Relaxed structures: ZnTl2SnP4

In ZnTl2SnP4, every P atom was replaced by As or Sb. Each began in the structure of ZnTl2SnP4, and the atoms and the lattice relaxed within its symmetry.

ZnTl2SnP4 (I-42m), relaxed in r2SCAN (our DFT code):
{"group": "I-42m", "cell": {"a": 5.83, "c": 11.751}, "sites": [["P", "8i", 0.2399, 0.2399, 0.8846], ["Sn", "2b", 0, 0, 0.5], ["Tl", "4d", 0, 0.5, 0.25], ["Zn", "2a", 0, 0, 0]]}

ZnTl2SnP4 (I-42m), relaxed in r2SCAN+SOC (our DFT code):
{"group": "I-42m", "cell": {"a": 5.82, "c": 11.712}, "sites": [["P", "8i", 0.2398, 0.2398, 0.884], ["Sn", "2b", 0, 0, 0.5], ["Tl", "4d", 0, 0.5, 0.25], ["Zn", "2a", 0, 0, 0]]}

ZnTl2SnP4 (I-42m), relaxed in HISS (our DFT code):
{"group": "I-42m", "cell": {"a": 5.794, "c": 11.615}, "sites": [["P", "8i", 0.2425, 0.2425, 0.8831], ["Sn", "2b", 0, 0, 0.5], ["Tl", "4d", 0, 0.5, 0.25], ["Zn", "2a", 0, 0, 0]]}

ZnTl2SnP4 (I-42m), relaxed in LDA (CP2K):
{"group": "I-42m", "cell": {"a": 5.755, "c": 11.596}, "sites": [["P", "8i", 0.2392, 0.2392, 0.8851], ["Sn", "2b", 0, 0, 0.5], ["Tl", "4d", 0, 0.5, 0.25], ["Zn", "2a", 0, 0, 0]]}

ZnTl2SnAs4 (I-42m), relaxed in PBEsol (our DFT code):
{"group": "I-42m", "cell": {"a": 6.019, "c": 12.149}, "sites": [["As", "8i", 0.238, 0.238, 0.884], ["Sn", "2b", 0, 0, 0.5], ["Tl", "4d", 0, 0.5, 0.25], ["Zn", "2a", 0, 0, 0]]}

ZnTl2SnAs4 (I-42m), relaxed in r2SCAN+SOC (our DFT code):
{"group": "I-42m", "cell": {"a": 6.036, "c": 12.161}, "sites": [["As", "8i", 0.2391, 0.2391, 0.8836], ["Sn", "2b", 0, 0, 0.5], ["Tl", "4d", 0, 0.5, 0.25], ["Zn", "2a", 0, 0, 0]]}

ZnTl2SnAs4 (I-42m), relaxed in HSE06 (our DFT code):
{"group": "I-42m", "cell": {"a": 6.056, "c": 12.165}, "sites": [["As", "8i", 0.2412, 0.2412, 0.8832], ["Sn", "2b", 0, 0, 0.5], ["Tl", "4d", 0, 0.5, 0.25], ["Zn", "2a", 0, 0, 0]]}

ZnTl2SnAs4 (I-42m), relaxed in HISS (our DFT code):
{"group": "I-42m", "cell": {"a": 6.009, "c": 12.054}, "sites": [["As", "8i", 0.2415, 0.2415, 0.8828], ["Sn", "2b", 0, 0, 0.5], ["Tl", "4d", 0, 0.5, 0.25], ["Zn", "2a", 0, 0, 0]]}

ZnTl2SnAs4 (I-42m), relaxed in LDA (CP2K):
{"group": "I-42m", "cell": {"a": 5.971, "c": 12.046}, "sites": [["As", "8i", 0.2387, 0.2387, 0.8846], ["Sn", "2b", 0, 0, 0.5], ["Tl", "4d", 0, 0.5, 0.25], ["Zn", "2a", 0, 0, 0]]}

ZnTl2SnSb4 (I-42m), relaxed in PBEsol (our DFT code):
{"group": "I-42m", "cell": {"a": 6.444, "c": 13.006}, "sites": [["Sb", "8i", 0.2368, 0.2368, 0.8826], ["Sn", "2b", 0, 0, 0.5], ["Tl", "4d", 0, 0.5, 0.25], ["Zn", "2a", 0, 0, 0]]}

ZnTl2SnSb4 (I-42m), relaxed in r2SCAN+SOC (our DFT code):
{"group": "I-42m", "cell": {"a": 6.476, "c": 13.048}, "sites": [["Sb", "8i", 0.2376, 0.2376, 0.8821], ["Sn", "2b", 0, 0, 0.5], ["Tl", "4d", 0, 0.5, 0.25], ["Zn", "2a", 0, 0, 0]]}

ZnTl2SnSb4 (I-42m), relaxed in HSE06 (our DFT code):
{"group": "I-42m", "cell": {"a": 6.487, "c": 13.039}, "sites": [["Sb", "8i", 0.2398, 0.2398, 0.8819], ["Sn", "2b", 0, 0, 0.5], ["Tl", "4d", 0, 0.5, 0.25], ["Zn", "2a", 0, 0, 0]]}

ZnTl2SnSb4 (I-42m), relaxed in HISS (our DFT code):
{"group": "I-42m", "cell": {"a": 6.44, "c": 12.927}, "sites": [["Sb", "8i", 0.24, 0.24, 0.8815], ["Sn", "2b", 0, 0, 0.5], ["Tl", "4d", 0, 0.5, 0.25], ["Zn", "2a", 0, 0, 0]]}

ZnTl2SnSb4 (I-42m), relaxed in LDA (CP2K):
{"group": "I-42m", "cell": {"a": 6.385, "c": 12.875}, "sites": [["Sb", "8i", 0.2375, 0.2375, 0.8829], ["Sn", "2b", 0, 0, 0.5], ["Tl", "4d", 0, 0.5, 0.25], ["Zn", "2a", 0, 0, 0]]}

ZnTl2SnAs4 (I-42m), held on the lattice of ZnTl2SnP4, relaxed in r2SCAN (our DFT code):
{"group": "I-42m", "cell": {"a": 5.83, "c": 11.751}, "sites": [["As", "8i", 0.2373, 0.2373, 0.8843], ["Sn", "2b", 0, 0, 0.5], ["Tl", "4d", 0, 0.5, 0.25], ["Zn", "2a", 0, 0, 0]]}

ZnTl2SnAs4 (I-42m), held on the lattice of ZnTl2SnP4, relaxed in PBEsol (our DFT code):
{"group": "I-42m", "cell": {"a": 5.8, "c": 11.691}, "sites": [["As", "8i", 0.2363, 0.2363, 0.8842], ["Sn", "2b", 0, 0, 0.5], ["Tl", "4d", 0, 0.5, 0.25], ["Zn", "2a", 0, 0, 0]]}

ZnTl2SnAs4 (I-42m), held on the lattice of ZnTl2SnP4, relaxed in r2SCAN+SOC (our DFT code):
{"group": "I-42m", "cell": {"a": 5.82, "c": 11.712}, "sites": [["As", "8i", 0.2372, 0.2372, 0.8839], ["Sn", "2b", 0, 0, 0.5], ["Tl", "4d", 0, 0.5, 0.25], ["Zn", "2a", 0, 0, 0]]}

ZnTl2SnAs4 (I-42m), held on the lattice of ZnTl2SnP4, relaxed in HSE06 (our DFT code):
{"group": "I-42m", "cell": {"a": 5.836, "c": 11.715}, "sites": [["As", "8i", 0.2389, 0.2389, 0.8835], ["Sn", "2b", 0, 0, 0.5], ["Tl", "4d", 0, 0.5, 0.25], ["Zn", "2a", 0, 0, 0]]}

ZnTl2SnAs4 (I-42m), held on the lattice of ZnTl2SnP4, relaxed in HISS (our DFT code):
{"group": "I-42m", "cell": {"a": 5.794, "c": 11.615}, "sites": [["As", "8i", 0.2392, 0.2392, 0.8832], ["Sn", "2b", 0, 0, 0.5], ["Tl", "4d", 0, 0.5, 0.25], ["Zn", "2a", 0, 0, 0]]}

ZnTl2SnAs4 (I-42m), held on the lattice of ZnTl2SnP4, relaxed in LDA (CP2K):
{"group": "I-42m", "cell": {"a": 5.756, "c": 11.598}, "sites": [["As", "8i", 0.2374, 0.2374, 0.885], ["Sn", "2b", 0, 0, 0.5], ["Tl", "4d", 0, 0.5, 0.25], ["Zn", "2a", 0, 0, 0]]}
